Relaxed point defects in La15Ni8O32 (Cm)

Each is one defect in a periodic cell, named by the atoms that it adds and removes. Nearby atoms may have rearranged, and its site needn't be the most stable one. Unless it was free, the lattice is the bulk crystal's, which may come from another functional.

One interstitial B atom (BLa30Ni16O64, net moment 29 μB), relaxed in r2SCAN+U with the lattice free:
111
Lattice="0.0011 -10.8436 -0.0013 -8.755 -27.1088 -6.8599 12.1116 27.1069 -6.4475" pbc="T T T"
O 2.12 -10.78 -11.322
La 1.738 -8.061 -11.165
La 1.739 -2.842 -11.162
O 5.433 -0.028 -11.054
O 5.578 5.408 -10.943
O -0.405 -12.205 -10.773
O 2.055 -5.358 -10.805
O -0.374 -17.642 -10.745
O -0.437 -14.901 -10.702
O -0.447 -9.49 -10.744
O 3.876 -2.882 -9.992
O 3.86 2.895 -9.997
Ni 0.592 -10.84 -9.764
O -2.861 -24.341 -9.686
O -2.862 -18.989 -9.693
O 7.313 2.642 -9.663
O 7.316 8.238 -9.665
Ni 0.45 -5.423 -9.58
La 3.731 -0.012 -9.453
La 3.844 -5.42 -9.323
O 1.561 -12.331 -8.845
O 1.537 -9.349 -8.822
La -0.64 -13.462 -8.521
La -0.645 -8.184 -8.515
O -4.352 -27.076 -8.417
O -1.302 -16.34 -8.361
O -4.128 -21.654 -8.222
O -0.96 -10.869 -8.196
O 1.233 -6.571 -8.012
O 1.186 -4.258 -7.995
O 9.522 10.816 -7.961
La -4.458 -24.411 -7.9
La -4.457 -18.966 -7.903
O 6.537 5.448 -7.929
O 6.493 10.857 -7.921
Ni 2.628 -8.054 -7.775
Ni 2.616 -2.79 -7.772
La 6.067 2.689 -7.653
La 6.065 8.145 -7.656
O 9.817 16.239 -7.716
O 3.968 -1.352 -7.395
O 3.965 1.342 -7.412
O -6.496 -31.098 -7.313
O -6.676 -28.457 -7.259
O -6.489 -23.104 -7.323
O -6.688 -25.744 -7.235
B 0.93 -5.425 -7.222
O 4.036 -4.004 -7.227
O 4.054 3.998 -7.227
La 1.778 0.006 -6.61
Ni -5.531 -27.103 -6.474
O -1.82 -19.088 -6.51
O -1.822 -13.486 -6.514
O 8.392 8.176 -6.5
O 8.399 13.451 -6.494
Ni -5.506 -21.68 -6.442
Ni 4.939 0.004 -6.371
Ni 4.929 5.425 -6.272
O 11.588 18.764 -6.307
O 11.591 24.632 -6.294
La -2.2 -16.257 -6.228
La -2.248 -10.836 -6.213
La 8.162 10.846 -6.067
O 1.751 -8.502 -5.959
O 0.351 -5.443 -5.996
O 1.735 -2.334 -5.965
La 8.189 16.278 -6.01
O -4.311 -25.756 -5.776
O -4.295 -17.609 -5.799
O -4.328 -23.044 -5.693
O -4.339 -20.32 -5.673
O 6.088 4.081 -5.453
O 5.977 1.381 -5.43
O 6.058 6.783 -5.438
O 6.001 9.484 -5.437
La -6.532 -29.894 -5.148
La -6.535 -24.292 -5.147
O 0.008 -10.835 -5.03
La 3.863 -2.784 -4.929
La 3.865 2.816 -4.92
Ni -3.291 -18.951 -4.803
Ni -3.296 -13.57 -4.799
O 3.531 -0.017 -4.685
Ni 7.18 8.146 -4.654
Ni 7.179 13.55 -4.654
La -0.066 -13.479 -4.577
La -0.061 -8.197 -4.578
O 3.794 5.401 -4.331
O -2.123 -17.584 -4.049
O -2.137 -14.93 -4.021
O -2.26 -12.222 -3.855
O -2.268 -9.451 -3.834
La -4.381 -16.264 -3.47
La -4.346 -21.685 -3.444
La 6.034 5.429 -3.257
La 5.996 10.846 -3.304
Ni -1.102 -10.839 -3.112
Ni -1.155 -5.418 -2.941
O 2.689 -2.663 -2.924
O 2.688 2.645 -2.918
La 2.222 0.009 -2.702
O 0.147 -6.813 -2.577
O 0.137 -4.019 -2.567
La 2.181 -5.413 -2.483
O 0.103 -9.484 -2.404
O 0.106 -1.353 -2.412
La -2.055 -13.598 -1.71
La -2.059 -8.064 -1.712
Ni 1.065 -8.098 -1.378
Ni 1.066 -2.734 -1.379
La -0.049 -10.836 -0.064
